Relaxed structures from a DFT study of Mn substituting for Rh at the coincidence interface of RhAl(110) with O-terminated α-quartz SiO2(0001)

They can include metastable forms and reference structures, such as a clean host or a free molecule. Learned potentials proposed many of the starting structures, and made any amorphous part.

A periodic cell (Al61MnO72Rh60Si30, net moment 4.2 μB), relaxed in r2SCAN with the first 38 atoms held:
224
Lattice="0 8.4245 0 -14.8926 0 0 0.5693 0.2004 23.4122" pbc="T T T"
Al -10.177 3.389 0.026
Al -4.3 7.672 0.021
Rh -2.67 1.131 0.125
Al -13.15 7.569 0.123
Rh -14.691 1.071 0.217
Rh -8.863 1.084 0.192
Rh -11.723 1.167 0.22
Rh -5.828 1.233 0.186
Rh -11.788 5.259 0.218
Rh -14.634 5.407 0.199
Rh -8.808 5.444 0.193
Rh -5.75 5.397 0.224
Rh -2.781 5.425 0.198
Si -7.641 7.001 20.704
Si -2.621 7.114 20.727
Si -10.2 2.523 20.787
Si -0.187 2.791 20.788
Si -5.125 2.963 20.756
Si -12.622 6.789 20.821
O -1.437 8.027 21.31
O -3.936 3.695 21.536
O -11.61 2.44 21.59
O -14.025 6.661 21.62
O -8.972 6.839 21.62
O -6.437 7.47 21.654
O -1.427 2.673 21.831
O -6.325 2.757 21.832
O -9.073 2.814 21.922
O -14.063 3.468 21.922
O -3.625 6.866 21.979
O -11.574 7.216 22.04
Al -0.347 7.653 22.608
Al -12.498 3.417 22.828
Al -9.851 7.687 22.899
Al -3.614 3.521 23.243
Al -6.742 3.625 23.315
Al -0.682 3.595 23.274
Al -6.664 7.776 23.361
Al -1.286 1.247 2.145
Al -7.276 1.267 2.136
Al -4.254 1.275 2.083
Rh -2.767 3.346 2.113
Rh -14.691 3.372 2.135
Al -7.253 5.491 2.129
Al -1.294 5.478 2.118
Al -13.204 1.269 2.171
Al -10.226 1.258 2.175
Rh -11.708 3.355 2.188
Rh -8.718 3.382 2.159
Rh -5.755 3.377 2.156
Al -13.2 5.458 2.197
Al -10.232 5.486 2.169
Al -4.26 5.475 2.154
Rh -14.702 7.546 2.19
Rh -11.684 7.574 2.186
Rh -8.73 7.588 2.185
Rh -5.756 7.603 2.16
Rh -2.787 7.603 2.164
Al -13.201 3.375 4.222
Al -10.225 3.385 4.224
Al -7.23 3.386 4.221
Al -4.264 3.375 4.196
Al -1.28 3.376 4.187
Rh -2.774 5.474 4.244
Al -13.198 7.587 4.214
Al -10.199 7.593 4.248
Al -7.254 7.598 4.222
Al -4.258 7.598 4.205
Al -1.297 7.582 4.222
Rh -14.688 1.264 4.258
Rh -11.705 1.278 4.288
Rh -8.73 1.296 4.278
Rh -5.753 1.279 4.254
Rh -2.778 1.286 4.252
Rh -14.694 5.484 4.283
Rh -11.708 5.493 4.289
Rh -8.725 5.489 4.277
Rh -5.756 5.5 4.263
Rh -14.684 3.391 6.322
Rh -11.705 3.405 6.347
Rh -8.728 3.402 6.338
Rh -5.758 3.393 6.333
Rh -2.777 3.385 6.305
Rh -14.682 7.603 6.328
Rh -11.703 7.608 6.338
Rh -5.761 7.603 6.332
Rh -2.785 7.59 6.304
Al -13.186 1.287 6.37
Al -10.206 1.289 6.394
Al -7.236 1.282 6.386
Al -4.275 1.278 6.363
Al -1.288 1.279 6.357
Al -13.21 5.502 6.405
Al -10.213 5.503 6.389
Al -7.24 5.504 6.39
Al -4.266 5.49 6.362
Al -1.283 5.493 6.384
Rh -8.722 7.611 6.353
Rh -2.786 1.24 8.392
Rh -14.65 1.263 8.431
Rh -11.688 1.305 8.438
Al -13.204 3.419 8.428
Al -7.254 3.393 8.435
Al -4.287 3.384 8.415
Al -1.293 3.364 8.378
Rh -8.724 5.526 8.443
Rh -2.787 5.487 8.39
Al -13.187 7.626 8.424
Al -4.314 7.589 8.444
Al -1.273 7.638 8.401
Rh -8.721 1.282 8.454
Rh -5.753 1.272 8.455
Al -10.192 3.406 8.454
Rh -11.709 5.509 8.463
Rh -5.756 5.509 8.467
Rh 0.193 5.602 8.518
Al -10.246 7.616 8.464
Al -7.215 7.62 8.512
Rh -2.836 3.393 10.347
Rh 0.123 3.462 10.32
Rh -11.696 3.32 10.384
Rh -5.75 3.311 10.41
Rh -8.713 3.356 10.388
Rh -2.708 7.475 10.368
Rh -11.87 7.584 10.416
Rh -8.77 7.554 10.399
Rh -5.698 7.598 10.547
Al -4.105 1.209 10.696
Rh -1.256 1.231 10.654
Al -10.239 1.313 10.701
Al -13.223 1.419 10.713
Al -13.123 5.373 10.746
Al -7.259 5.564 10.658
Mn 0.191 7.593 10.74
Al -1.447 5.339 10.827
Al -10.167 5.518 10.787
Al -7.181 1.28 10.901
Al -4.266 5.501 10.866
O -9.842 0.312 12.133
O -12.603 4.459 12.209
O -7.085 4.651 12.19
O -4.071 1.405 12.549
O -13.383 1.48 12.453
O -10.349 5.67 12.531
O -7.564 1.436 12.629
Al -3.989 3.248 12.636
Al -1.836 7.411 12.601
O -4.584 5.087 12.688
O -1.413 5.615 12.717
O -5.457 7.598 12.81
O -0.175 7.947 12.867
Si -8.746 0.58 13.319
Si -11.45 4.805 13.318
Si -6.056 4.808 13.409
Si -4.508 0.181 13.538
Si -13.972 0.526 13.579
O -2.569 3.356 13.597
O -10.717 3.494 13.927
O -8.144 7.626 13.917
O -5.45 3.323 13.983
Si -1.625 4.569 13.967
O -2.988 7.81 14.018
O -12.781 8.067 14.225
O -0.229 3.963 14.497
O -9.508 1.283 14.567
O -12.196 5.524 14.564
O -6.774 5.504 14.669
O 0.15 1.323 14.755
O -4.922 0.937 14.913
O -2.29 5.504 15.12
Si -10.263 2.571 15.16
Si -7.712 6.755 15.186
Si -12.648 6.872 15.303
Si -5.35 2.422 15.386
Si -0.196 2.696 15.517
Si -2.781 6.974 15.502
O -11.582 2.184 16.016
O -6.794 2.411 16.039
O -9.067 6.337 15.979
O -14.095 6.706 16.015
O -1.638 2.533 16.213
O -9.249 3.298 16.201
O -4.218 6.942 16.161
O -4.23 3.076 16.342
O -6.784 7.537 16.259
O -11.552 7.221 16.426
O -1.641 7.676 16.387
O -14 3.032 16.643
Si -7.906 3.015 17.047
Si -10.095 6.971 17.064
Si -0.254 7.215 17.126
Si -5.453 7.342 17.142
Si -12.513 2.782 17.187
Si -2.85 2.924 17.193
O -9.602 8.411 17.592
O -7.395 4.412 17.652
O -11.966 4.182 17.769
O -5.145 0.321 17.871
O 0.297 8.496 17.937
O -2.529 4.31 17.96
O -0.52 5.993 18.136
O -5.565 6.152 18.214
O -2.991 1.748 18.281
O -8.1 1.979 18.264
O -12.573 1.719 18.398
O -10.208 5.998 18.357
Si -8.855 0.68 18.84
Si -6.462 4.97 18.847
Si -4.049 0.755 18.987
Si -11.126 4.834 18.983
Si -1.421 4.939 18.961
Si -13.606 0.684 19.061
O -5.538 3.786 19.418
O -0.459 3.77 19.541
O -3.298 7.84 19.455
O -7.821 8.063 19.491
O -10.211 3.728 19.702
O -12.71 7.943 19.715
O -9.894 1.143 19.998
O -7.359 5.55 20.045
O -12.146 5.43 20.105
O 0.431 1.425 20.213
O -4.725 1.474 20.245
O -2.112 5.673 20.203

A periodic cell (Al61MnO72Rh60Si30, net moment 3.9 μB), relaxed in r2SCAN with the first 38 atoms held:
224
Lattice="0 8.4245 0 -14.8926 0 0 0.5693 0.2004 23.4122" pbc="T T T"
Al -10.177 3.389 0.026
Al -4.3 7.672 0.021
Rh -2.67 1.131 0.125
Al -13.15 7.569 0.123
Rh -14.691 1.071 0.217
Rh -8.863 1.084 0.192
Rh -11.723 1.167 0.22
Rh -5.828 1.233 0.186
Rh -11.788 5.259 0.218
Rh -14.634 5.407 0.199
Rh -8.808 5.444 0.193
Rh -5.75 5.397 0.224
Rh -2.781 5.425 0.198
Si -7.641 7.001 20.704
Si -2.621 7.114 20.727
Si -10.2 2.523 20.787
Si -0.187 2.791 20.788
Si -5.125 2.963 20.756
Si -12.622 6.789 20.821
O -1.437 8.027 21.31
O -3.936 3.695 21.536
O -11.61 2.44 21.59
O -14.025 6.661 21.62
O -8.972 6.839 21.62
O -6.437 7.47 21.654
O -1.427 2.673 21.831
O -6.325 2.757 21.832
O -9.073 2.814 21.922
O -14.063 3.468 21.922
O -3.625 6.866 21.979
O -11.574 7.216 22.04
Al -0.347 7.653 22.608
Al -12.498 3.417 22.828
Al -9.851 7.687 22.899
Al -3.614 3.521 23.243
Al -6.742 3.625 23.315
Al -0.682 3.595 23.274
Al -6.664 7.776 23.361
Al -1.278 1.247 2.147
Al -7.266 1.267 2.139
Al -4.245 1.274 2.085
Rh -2.757 3.348 2.118
Rh -14.679 3.37 2.13
Al -7.242 5.49 2.133
Al -1.288 5.479 2.121
Al -13.194 1.269 2.172
Al -10.218 1.258 2.176
Rh -11.694 3.355 2.188
Rh -8.705 3.381 2.16
Rh -5.743 3.375 2.159
Al -13.192 5.459 2.197
Al -10.22 5.486 2.169
Al -4.252 5.475 2.159
Rh -14.693 7.549 2.196
Rh -11.672 7.573 2.184
Rh -8.717 7.588 2.187
Rh -5.742 7.602 2.166
Rh -2.777 7.602 2.173
Al -13.182 3.374 4.219
Al -10.203 3.383 4.228
Al -7.211 3.385 4.23
Al -4.249 3.373 4.203
Al -1.258 3.374 4.184
Al -13.181 7.587 4.215
Al -10.185 7.594 4.249
Al -7.235 7.596 4.222
Al -4.237 7.593 4.218
Al -1.282 7.58 4.234
Rh -14.672 1.266 4.262
Rh -11.688 1.277 4.288
Rh -8.71 1.297 4.282
Rh -5.735 1.275 4.261
Rh -2.761 1.284 4.264
Rh -14.679 5.482 4.279
Rh -11.686 5.492 4.283
Rh -8.705 5.489 4.28
Rh -5.735 5.495 4.274
Rh -2.758 5.472 4.261
Rh -14.658 3.391 6.316
Rh -11.677 3.401 6.339
Rh -8.7 3.406 6.348
Rh -2.745 3.378 6.307
Rh -14.661 7.596 6.33
Rh -11.683 7.611 6.34
Rh -5.737 7.592 6.338
Rh -2.76 7.577 6.344
Al -13.169 1.282 6.381
Al -10.183 1.294 6.397
Al -7.212 1.285 6.391
Al -4.257 1.269 6.366
Al -1.256 1.267 6.363
Rh -5.727 3.391 6.351
Al -13.165 5.501 6.378
Al -10.187 5.501 6.39
Al -7.213 5.499 6.401
Al -4.232 5.482 6.398
Al -1.275 5.486 6.394
Rh -8.696 7.613 6.35
Rh -14.632 1.275 8.437
Rh -11.665 1.316 8.434
Rh -2.752 1.259 8.398
Al -4.191 3.35 8.402
Al -1.228 3.339 8.384
Al -13.168 3.402 8.429
Rh -14.641 5.522 8.427
Al -10.202 7.621 8.44
Al -4.308 7.58 8.44
Al -1.203 7.612 8.447
Rh -8.691 1.3 8.458
Rh -5.732 1.268 8.46
Al -10.172 3.408 8.472
Al -7.214 3.393 8.46
Rh -2.738 5.392 8.498
Rh -11.674 5.502 8.452
Rh -8.693 5.529 8.451
Rh -5.726 5.492 8.498
Al -13.159 7.613 8.462
Al -7.204 7.619 8.502
Rh -2.757 7.468 10.342
Rh -11.704 3.337 10.393
Rh -5.488 3.343 10.408
Rh -8.665 3.385 10.404
Rh 0.156 3.461 10.352
Rh -11.697 7.611 10.388
Rh -8.741 7.587 10.4
Rh -14.62 7.563 10.492
Mn -2.555 3.396 10.646
Rh -5.733 7.651 10.554
Al -4.086 1.168 10.733
Al -13.211 1.332 10.746
Rh -1.384 1.306 10.687
Al -10.208 1.356 10.693
Al -13.145 5.509 10.744
Al -7.261 5.577 10.686
Al -1.11 5.579 10.748
Al -10.154 5.537 10.764
Al -7.141 1.362 10.934
Al -4.354 5.63 10.934
O -9.801 0.366 12.13
O -12.615 4.535 12.171
O -7.231 4.767 12.279
O -13.309 1.565 12.482
O -10.361 5.731 12.505
Al -1.803 7.558 12.533
O -4.101 1.408 12.614
O -7.535 1.493 12.669
Al -4.291 3.225 12.656
O -4.69 5.127 12.741
O -1.334 5.773 12.651
O -5.533 7.61 12.831
O -2.576 3.513 12.948
O -0.228 8.154 12.908
Si -8.737 0.643 13.339
Si -11.458 4.857 13.287
Si -6.165 4.885 13.458
Si -4.56 0.166 13.564
Si -13.944 0.611 13.588
Si -1.692 4.614 13.733
O -10.708 3.552 13.891
O -5.544 3.358 14.037
O -8.158 7.691 13.965
O -3.037 7.799 13.984
O -12.787 8.082 14.205
O -0.375 3.931 14.349
O -9.54 1.343 14.567
O -12.2 5.547 14.552
O 0.241 1.39 14.821
O -6.824 5.546 14.758
O -4.99 0.937 14.933
O -2.504 5.376 14.925
Si -10.318 2.625 15.145
Si -7.765 6.808 15.235
Si -12.67 6.893 15.284
Si -5.436 2.41 15.423
Si -2.863 6.871 15.409
Si -0.251 2.763 15.473
O -11.683 2.27 15.945
O -9.127 6.364 15.989
O -14.118 6.699 15.983
O -6.881 2.397 16.061
O -1.727 2.556 16.103
O -4.291 6.903 16.099
O -9.327 3.318 16.239
O -1.693 7.501 16.309
O -6.842 7.574 16.323
O -4.295 3.07 16.351
O -11.605 7.243 16.439
O -14.091 3.206 16.603
Si -12.614 2.828 17.14
Si -7.978 3.026 17.073
Si -10.153 6.986 17.08
Si -0.296 7.157 17.091
Si -5.474 7.333 17.137
Si -2.887 2.923 17.163
O -9.649 8.42 17.614
O -7.427 4.414 17.665
O -12.021 4.173 17.798
O -5.124 0.307 17.856
O -2.543 4.3 17.933
O 0.186 8.448 17.936
O -0.514 5.936 18.11
O -2.98 1.736 18.243
O -5.569 6.139 18.206
O -12.701 1.688 18.278
O -8.147 1.989 18.29
O -10.252 5.995 18.358
Si -6.473 4.965 18.847
Si -8.882 0.674 18.855
Si -1.438 4.92 18.95
Si -13.675 0.651 19.023
Si -4.037 0.753 18.974
Si -11.152 4.821 18.99
O -5.546 3.783 19.416
O -0.481 3.754 19.536
O -3.289 7.843 19.452
O -7.833 8.061 19.488
O -10.219 3.716 19.689
O -12.751 7.928 19.688
O -9.916 1.127 20.02
O -7.361 5.55 20.047
O -12.149 5.419 20.128
O 0.418 1.422 20.199
O -4.713 1.483 20.224
O -2.123 5.674 20.182

A periodic cell (Al61MnO72Rh60Si30, net moment 4.9 μB), relaxed in r2SCAN with the first 38 atoms held:
224
Lattice="0 8.4245 0 -14.8926 0 0 0.5693 0.2004 23.4122" pbc="T T T"
Al -10.177 3.389 0.026
Al -4.3 7.672 0.021
Rh -2.67 1.131 0.125
Al -13.15 7.569 0.123
Rh -14.691 1.071 0.217
Rh -8.863 1.084 0.192
Rh -11.723 1.167 0.22
Rh -5.828 1.233 0.186
Rh -11.788 5.259 0.218
Rh -14.634 5.407 0.199
Rh -8.808 5.444 0.193
Rh -5.75 5.397 0.224
Rh -2.781 5.425 0.198
Si -7.641 7.001 20.704
Si -2.621 7.114 20.727
Si -10.2 2.523 20.787
Si -0.187 2.791 20.788
Si -5.125 2.963 20.756
Si -12.622 6.789 20.821
O -1.437 8.027 21.31
O -3.936 3.695 21.536
O -11.61 2.44 21.59
O -14.025 6.661 21.62
O -8.972 6.839 21.62
O -6.437 7.47 21.654
O -1.427 2.673 21.831
O -6.325 2.757 21.832
O -9.073 2.814 21.922
O -14.063 3.468 21.922
O -3.625 6.866 21.979
O -11.574 7.216 22.04
Al -0.347 7.653 22.608
Al -12.498 3.417 22.828
Al -9.851 7.687 22.899
Al -3.614 3.521 23.243
Al -6.742 3.625 23.315
Al -0.682 3.595 23.274
Al -6.664 7.776 23.361
Al -1.283 1.238 2.146
Al -7.272 1.258 2.137
Al -4.25 1.268 2.084
Rh -2.762 3.337 2.117
Rh -14.687 3.361 2.132
Al -7.248 5.48 2.13
Al -1.291 5.467 2.119
Al -10.223 1.245 2.175
Al -13.2 1.257 2.172
Rh -11.705 3.341 2.19
Rh -8.714 3.371 2.16
Rh -5.749 3.369 2.159
Al -13.196 5.443 2.197
Al -10.228 5.472 2.171
Al -4.256 5.466 2.155
Rh -14.697 7.538 2.197
Rh -11.678 7.56 2.183
Rh -8.724 7.577 2.187
Rh -5.75 7.595 2.162
Rh -2.782 7.595 2.166
Al -13.198 3.353 4.234
Al -10.22 3.362 4.229
Al -7.223 3.37 4.225
Al -4.249 3.362 4.207
Al -1.271 3.359 4.199
Rh -2.766 5.459 4.245
Al -13.188 7.564 4.21
Al -7.242 7.582 4.222
Al -4.249 7.585 4.209
Al -1.291 7.565 4.226
Rh -14.682 1.254 4.261
Rh -11.699 1.251 4.288
Rh -8.722 1.277 4.28
Rh -5.744 1.266 4.256
Rh -2.769 1.273 4.257
Rh -14.687 5.456 4.284
Rh -11.702 5.466 4.287
Rh -8.717 5.47 4.278
Rh -5.746 5.486 4.266
Al -10.195 7.57 4.25
Rh -8.72 3.374 6.342
Rh -5.745 3.377 6.337
Rh -2.759 3.372 6.323
Rh -14.664 7.567 6.32
Rh -11.701 7.562 6.342
Rh -5.747 7.587 6.339
Rh -2.767 7.571 6.307
Al -13.176 1.248 6.369
Al -10.199 1.258 6.393
Al -7.224 1.262 6.387
Al -4.263 1.262 6.364
Al -1.279 1.255 6.358
Rh -14.68 3.355 6.356
Rh -11.698 3.362 6.351
Al -13.198 5.454 6.398
Al -10.205 5.463 6.385
Al -7.224 5.482 6.392
Al -4.25 5.475 6.366
Al -1.275 5.458 6.38
Rh -8.709 7.585 6.35
Rh -14.648 1.229 8.421
Rh -11.689 1.244 8.427
Rh -2.776 1.235 8.369
Al -7.241 3.369 8.43
Al -4.265 3.366 8.414
Rh -8.713 5.485 8.437
Rh -2.753 5.481 8.398
Al -10.218 7.568 8.428
Al -1.235 7.569 8.399
Rh -8.711 1.254 8.458
Rh -5.743 1.258 8.458
Al -13.217 3.326 8.486
Al -1.23 3.298 8.516
Al -10.201 3.353 8.473
Rh -14.677 5.39 8.509
Rh -11.706 5.433 8.463
Rh -5.733 5.495 8.474
Al -13.187 7.545 8.458
Al -7.205 7.595 8.519
Al -4.291 7.574 8.457
Rh -11.747 3.226 10.396
Rh -8.693 3.335 10.394
Rh -5.738 3.318 10.403
Rh -2.848 3.454 10.374
Rh -11.711 7.544 10.393
Rh -8.777 7.505 10.398
Rh -2.677 7.598 10.363
Rh 0.186 7.461 10.452
Rh -1.179 1.456 10.631
Al -13.153 5.502 10.644
Rh -5.691 7.606 10.556
Al -13.242 1.133 10.7
Al -4.108 1.236 10.689
Al -10.223 1.289 10.678
Al -10.179 5.426 10.735
Al -1.397 5.431 10.721
Al -7.25 5.565 10.658
Al -7.172 1.264 10.894
Al -4.232 5.572 10.891
Mn 0.247 3.145 12.009
O -9.838 0.275 12.111
O -12.915 4.416 12.165
O -7.119 4.658 12.197
O -10.627 5.617 12.437
O -4.062 1.406 12.544
O -13.494 1.503 12.506
O -7.58 1.437 12.62
Al -4.012 3.25 12.625
Al -1.769 7.407 12.564
O -4.606 5.1 12.689
O -1.434 5.57 12.674
O -5.484 7.614 12.813
O -0.219 7.906 13.125
Si -8.76 0.577 13.302
Si -11.679 4.747 13.266
Si -6.075 4.807 13.403
Si -4.499 0.175 13.525
Si -13.985 0.475 13.671
O -2.684 3.394 13.708
O -10.914 3.457 13.883
O -8.176 7.631 13.933
O -5.482 3.316 13.966
Si -1.686 4.585 13.954
O -2.995 7.786 13.993
O -12.712 8.079 14.235
O -0.252 3.835 14.284
O -9.563 1.308 14.51
O -12.391 5.483 14.512
O -6.778 5.506 14.669
O -4.906 0.937 14.905
O 0.258 1.327 14.886
Si -10.323 2.582 15.116
O -2.158 5.551 15.157
Si -7.705 6.759 15.187
Si -12.677 6.856 15.297
Si -5.358 2.419 15.368
Si -0.178 2.727 15.519
Si -2.764 7.003 15.487
O -11.598 2.187 16.032
O -6.806 2.405 16.02
O -9.042 6.318 15.993
O -14.121 6.768 16.018
O -9.262 3.326 16.105
O -4.205 6.908 16.141
O -1.619 2.629 16.208
O -6.768 7.548 16.242
O -4.242 3.079 16.331
O -11.542 7.104 16.4
O -1.668 7.739 16.402
O -13.981 3.211 16.585
Si -7.941 3.018 16.996
Si -10.087 6.938 17.066
Si -0.292 7.238 17.134
Si -5.439 7.324 17.122
Si -12.531 2.828 17.18
Si -2.867 2.938 17.188
O -7.424 4.396 17.641
O -9.642 8.396 17.583
O -11.937 4.197 17.773
O -5.13 0.299 17.86
O -2.57 4.307 17.989
O 0.252 8.496 17.978
O -0.555 5.981 18.102
O -2.978 1.727 18.238
O -8.166 1.975 18.202
O -5.575 6.126 18.182
O -12.656 1.749 18.367
O -10.181 5.996 18.379
Si -8.881 0.673 18.823
Si -6.48 4.957 18.83
Si -4.038 0.749 18.971
Si -11.109 4.84 18.999
Si -1.435 4.933 18.962
Si -13.626 0.684 19.074
O -5.557 3.78 19.417
O -3.29 7.836 19.449
O -0.464 3.76 19.528
O -7.838 8.073 19.489
O -10.2 3.733 19.711
O -12.707 7.948 19.709
O -9.912 1.148 19.983
O -7.366 5.558 20.026
O -12.146 5.432 20.103
O 0.433 1.418 20.241
O -4.708 1.484 20.222
O -2.1 5.673 20.211

A periodic cell (Al61MnO72Rh60Si30, net moment 3.8 μB), relaxed in r2SCAN with the first 38 atoms held:
224
Lattice="0 8.4245 0 -14.8926 0 0 0.5693 0.2004 23.4122" pbc="T T T"
Al -10.177 3.389 0.026
Al -4.3 7.672 0.021
Rh -2.67 1.131 0.125
Al -13.15 7.569 0.123
Rh -14.691 1.071 0.217
Rh -8.863 1.084 0.192
Rh -11.723 1.167 0.22
Rh -5.828 1.233 0.186
Rh -11.788 5.259 0.218
Rh -14.634 5.407 0.199
Rh -8.808 5.444 0.193
Rh -5.75 5.397 0.224
Rh -2.781 5.425 0.198
Si -7.641 7.001 20.704
Si -2.621 7.114 20.727
Si -10.2 2.523 20.787
Si -0.187 2.791 20.788
Si -5.125 2.963 20.756
Si -12.622 6.789 20.821
O -1.437 8.027 21.31
O -3.936 3.695 21.536
O -11.61 2.44 21.59
O -14.025 6.661 21.62
O -8.972 6.839 21.62
O -6.437 7.47 21.654
O -1.427 2.673 21.831
O -6.325 2.757 21.832
O -9.073 2.814 21.922
O -14.063 3.468 21.922
O -3.625 6.866 21.979
O -11.574 7.216 22.04
Al -0.347 7.653 22.608
Al -12.498 3.417 22.828
Al -9.851 7.687 22.899
Al -3.614 3.521 23.243
Al -6.742 3.625 23.315
Al -0.682 3.595 23.274
Al -6.664 7.776 23.361
Al -1.287 1.239 2.142
Al -7.278 1.26 2.136
Al -4.256 1.268 2.082
Rh -2.769 3.339 2.111
Rh -14.692 3.364 2.129
Al -7.254 5.483 2.128
Al -1.296 5.47 2.117
Al -10.227 1.249 2.175
Al -13.204 1.26 2.17
Rh -11.707 3.346 2.186
Rh -8.719 3.376 2.161
Rh -5.758 3.37 2.158
Al -13.203 5.449 2.191
Al -10.232 5.478 2.167
Al -4.26 5.467 2.15
Rh -14.705 7.541 2.19
Rh -11.683 7.567 2.186
Rh -8.731 7.579 2.189
Rh -5.757 7.597 2.162
Rh -2.789 7.596 2.164
Rh -2.78 1.274 4.249
Al -13.206 3.36 4.216
Al -10.224 3.369 4.226
Al -7.234 3.372 4.227
Al -4.265 3.362 4.193
Al -1.282 3.364 4.183
Rh -2.778 5.462 4.243
Al -13.203 7.574 4.209
Al -7.257 7.587 4.223
Al -4.256 7.588 4.207
Al -1.3 7.57 4.222
Rh -14.692 1.254 4.255
Rh -11.706 1.262 4.289
Rh -8.732 1.283 4.288
Rh -5.757 1.267 4.258
Rh -14.697 5.469 4.273
Rh -11.713 5.478 4.278
Rh -8.727 5.475 4.282
Rh -5.753 5.489 4.26
Al -10.202 7.581 4.254
Rh -14.689 3.369 6.314
Rh -11.712 3.376 6.336
Rh -5.753 3.377 6.336
Rh -2.781 3.369 6.301
Rh -14.684 7.577 6.323
Rh -11.718 7.589 6.339
Rh -5.762 7.59 6.333
Rh -2.784 7.576 6.31
Al -13.205 1.26 6.37
Al -10.21 1.27 6.393
Al -7.242 1.266 6.385
Al -4.268 1.263 6.357
Al -1.289 1.255 6.353
Rh -8.732 3.408 6.378
Al -13.2 5.477 6.391
Al -10.236 5.48 6.357
Al -7.225 5.484 6.361
Al -4.265 5.476 6.37
Al -1.295 5.473 6.369
Rh -8.725 7.563 6.387
Rh -14.671 1.246 8.426
Rh -2.774 1.229 8.386
Rh -11.727 1.28 8.439
Al -7.207 3.32 8.426
Al -1.289 3.339 8.382
Al -13.216 3.388 8.433
Al -4.262 3.379 8.426
Rh -11.655 5.468 8.442
Rh -2.79 5.476 8.393
Rh 0.206 5.483 8.426
Al -10.287 7.644 8.424
Al -4.308 7.56 8.436
Al -1.24 7.592 8.432
Rh -8.723 1.262 8.487
Rh -5.732 1.258 8.458
Al -10.266 3.323 8.457
Rh -5.813 5.497 8.46
Al -13.223 7.564 8.473
Al -7.178 7.643 8.506
Mn -8.743 5.496 8.583
Rh 0.124 3.406 10.343
Rh -8.734 3.455 10.332
Rh -8.771 7.459 10.335
Rh -11.761 3.297 10.407
Rh -5.733 3.332 10.405
Rh -2.803 3.431 10.368
Rh -11.749 7.526 10.387
Rh -2.743 7.476 10.357
Rh 0.179 7.443 10.499
Rh -5.691 7.59 10.549
Al -13.298 1.241 10.717
Al -4.078 1.229 10.699
Al -10.265 1.306 10.668
Rh -1.351 1.254 10.68
Al -7.172 1.275 10.842
Al -13.216 5.443 10.788
Al -1.324 5.394 10.838
Al -7.197 5.572 10.767
Al -10.24 5.484 10.9
Al -4.234 5.515 10.908
O -9.859 0.316 12.096
O -12.645 4.49 12.211
O -7.074 4.647 12.271
O -13.359 1.467 12.447
O -4.088 1.423 12.549
O -7.602 1.45 12.551
O -10.394 5.682 12.631
Al -1.772 7.455 12.569
Al -3.974 3.254 12.666
O -4.561 5.092 12.721
O -1.428 5.639 12.714
O -5.462 7.61 12.8
O -0.204 8.004 13.012
Si -8.76 0.585 13.28
Si -11.518 4.798 13.364
Si -4.5 0.181 13.53
Si -6.026 4.819 13.465
Si -13.944 0.547 13.611
O -2.539 3.361 13.597
O -10.796 3.468 13.938
O -8.132 7.647 13.899
O -5.424 3.332 14.019
Si -1.619 4.597 13.967
O -2.992 7.817 13.991
O -12.747 8.07 14.239
O -9.511 1.292 14.533
O -0.218 4.013 14.508
O -12.268 5.498 14.611
O -6.741 5.54 14.71
O 0.271 1.399 14.808
O -4.922 0.93 14.908
O -2.303 5.515 15.121
Si -10.278 2.558 15.158
Si -7.708 6.789 15.185
Si -12.665 6.88 15.324
Si -5.333 2.409 15.408
Si -0.154 2.757 15.538
Si -2.789 6.993 15.481
O -11.572 2.161 16.049
O -9.065 6.358 15.967
O -14.114 6.747 16.031
O -6.781 2.408 16.053
O -4.232 6.955 16.136
O -1.6 2.555 16.226
O -9.24 3.294 16.173
O -6.796 7.581 16.265
O -4.206 3.051 16.358
O -11.558 7.199 16.448
O -1.664 7.698 16.386
O -13.975 3.124 16.673
Si -7.909 3.016 17.041
Si -10.091 6.975 17.067
Si -0.281 7.241 17.133
Si -5.455 7.356 17.13
Si -12.499 2.798 17.205
Si -2.821 2.918 17.204
O -9.605 8.421 17.587
O -7.402 4.413 17.65
O -11.912 4.185 17.774
O -5.129 0.329 17.866
O -2.528 4.307 17.976
O 0.27 8.518 17.953
O -0.54 6.014 18.141
O -5.573 6.157 18.195
O -2.958 1.738 18.289
O -8.111 1.987 18.262
O -12.59 1.736 18.414
O -10.176 6.011 18.37
Si -8.858 0.683 18.838
Si -6.462 4.974 18.839
Si -4.035 0.757 18.985
Si -11.096 4.847 18.994
Si -1.42 4.944 18.967
Si -13.616 0.689 19.068
O -5.539 3.792 19.42
O -0.451 3.776 19.543
O -3.3 7.833 19.455
O -7.825 8.069 19.494
O -10.189 3.741 19.72
O -12.719 7.942 19.712
O -9.901 1.145 19.995
O -7.356 5.554 20.04
O -12.133 5.436 20.105
O 0.429 1.42 20.232
O -4.717 1.478 20.238
O -2.109 5.67 20.216
